Relaxed structures: Fm-3m InTe(100) on Pm-3m YAg(110)

6 cells of InTe(100) on 6 of YAg(110), with [011] along [1-12]; the film is strained by +0.9% and −4.9% in the plane and +1.3% along its normal. The learned potential PET-MAD placed the film on the substrate, for up to three pairs of terminations. DFT then relaxed up to 6 Å on each side of the interface, with the rest of the substrate held and the rest of the film rigid, and the same atoms of each slab alone.

The interface (30 Ag, 24 In, 24 Te and 30 Y atoms), relaxed in r2SCAN+rVV10:
108
Lattice="7.22 5.1053 0 -7.22 10.2106 0 0 0 35.84" pbc="T T F"
Y -3.609 5.102 6.684
Y 0.001 5.102 6.684
Y 3.611 5.102 6.684
Y -7.219 10.208 6.684
Y -3.609 10.208 6.684
Y 0.001 10.208 6.684
Ag 1.804 2.549 6.9
Ag -1.806 7.654 6.9
Ag 1.804 7.654 6.9
Ag 5.414 7.654 6.9
Ag -1.806 12.76 6.9
Ag 1.804 12.76 6.9
Ag -1.804 5.102 9.157
Ag 1.806 5.102 9.157
Ag 5.416 5.102 9.157
Ag -5.414 10.207 9.157
Ag -1.804 10.207 9.157
Ag 1.806 10.207 9.157
Y -0.001 2.548 9.264
Y -3.611 7.653 9.264
Y -0.001 7.653 9.264
Y 3.609 7.653 9.264
Y -3.611 12.758 9.264
Y -0.001 12.758 9.264
Y 0 0 11.797
Ag -1.805 2.553 11.797
Ag 1.805 2.553 11.797
Y -3.61 5.105 11.797
Y 0 5.105 11.797
Y 3.61 5.105 11.797
Ag -5.415 7.658 11.797
Ag -1.805 7.658 11.797
Ag 1.805 7.658 11.797
Y -3.61 10.211 11.797
Y 0 10.211 11.797
Ag -1.805 12.763 11.797
Y 0.016 7.65 14.236
Y 0.069 2.592 14.3
Y -3.619 7.616 14.315
Y 3.641 7.749 14.297
Y -3.566 12.776 14.294
Y -0.021 12.768 14.272
Ag 1.931 5.199 14.424
Ag 5.468 5.177 14.427
Ag -1.874 10.127 14.415
Ag -5.4 10.21 14.443
Ag 1.85 10.206 14.631
Ag -1.845 5.123 14.702
Ag -1.639 2.672 16.621
Ag -1.662 7.565 16.607
Ag 1.676 7.756 16.603
Ag 1.619 12.808 16.626
Ag 2.014 2.621 16.686
Ag -1.808 12.825 16.702
Y 0.221 5.087 16.965
Y 3.783 5.282 16.981
Y -0.155 10.226 16.96
Y 0.089 0.147 17.121
Y -3.674 10.121 17.103
Y -3.655 5.207 17.272
Te 3.316 7.583 19.118
In 0.306 7.819 19.315
Te -2.733 8.154 19.255
In -0.92 2.098 19.446
In -5.789 8.569 19.447
Te 5.555 4.171 19.459
In -2.009 11.449 19.45
Te -5.122 11.589 19.484
In 2.453 4.327 19.588
Te 1.023 10.789 19.63
Te -0.469 4.975 19.858
In -3.327 5.329 20.287
Te -5.71 8.705 22.531
Te -2.117 11.344 22.462
Te -0.899 1.971 22.632
Te 2.718 4.445 22.564
Te 0.305 7.888 22.686
In 5.75 4.123 22.779
In 3.296 7.429 22.75
In -2.671 8.377 22.76
In -5.139 11.666 22.776
In 0.848 10.841 22.878
In -0.243 4.935 22.957
Te -3.318 5.352 23.055
Te 2.112 1.511 25.932
Te 5.722 4.064 25.932
Te -0.294 4.915 25.932
Te 3.316 7.468 25.932
Te -2.701 8.319 25.932
Te 0.909 10.871 25.932
In -0.898 1.937 26.127
In 2.712 4.489 26.127
In -3.304 5.34 26.127
In 0.306 7.893 26.127
In -5.711 8.744 26.127
In -2.101 11.296 26.127
In 2.105 1.509 28.956
In 5.715 4.061 28.956
In -0.302 4.912 28.956
In 3.308 7.465 28.956
In -2.708 8.316 28.956
In 0.901 10.868 28.956
Te -0.903 1.933 29.272
Te 2.707 4.486 29.272
Te -3.309 5.337 29.272
Te 0.301 7.89 29.272
Te -5.716 8.74 29.272
Te -2.106 11.293 29.272

The strained slab of Fm-3m InTe(100) alone (24 In and 24 Te atoms), relaxed in r2SCAN+rVV10:
48
Lattice="7.22 5.1053 0 -7.22 10.2106 0 0 0 23.04" pbc="T T F"
Te 2.107 1.516 6.586
Te 5.818 4.141 6.586
Te -0.299 4.919 6.587
Te 3.411 7.545 6.586
Te -2.706 8.323 6.587
Te 1.004 10.948 6.587
In 2.76 4.531 6.926
In 0.352 7.934 6.927
In -2.054 11.338 6.926
In -0.851 1.977 6.994
In -3.258 5.381 6.993
In -5.664 8.784 6.993
In 2.159 1.555 9.721
In 5.76 4.101 9.722
In -0.247 4.958 9.723
In 3.353 7.504 9.722
In -2.654 8.362 9.721
In 0.947 10.908 9.723
Te -0.854 1.977 9.977
Te 2.756 4.53 9.97
Te -3.26 5.381 9.976
Te 0.349 7.933 9.971
Te -5.667 8.784 9.976
Te -2.058 11.337 9.97
Te 2.151 1.555 13.076
Te 5.761 4.108 13.076
Te -0.256 4.958 13.076
Te 3.355 7.511 13.076
Te -2.662 8.362 13.076
Te 0.948 10.915 13.076
In -0.859 1.98 13.271
In 2.751 4.533 13.271
In -3.265 5.384 13.271
In 0.345 7.936 13.271
In -5.672 8.787 13.271
In -2.062 11.34 13.271
In 2.144 1.552 16.101
In 5.754 4.105 16.101
In -0.263 4.956 16.101
In 3.347 7.508 16.101
In -2.67 8.359 16.101
In 0.94 10.912 16.101
Te -0.864 1.977 16.417
Te 2.746 4.529 16.417
Te -3.271 5.38 16.417
Te 0.34 7.933 16.417
Te -5.677 8.784 16.417
Te -2.067 11.336 16.417
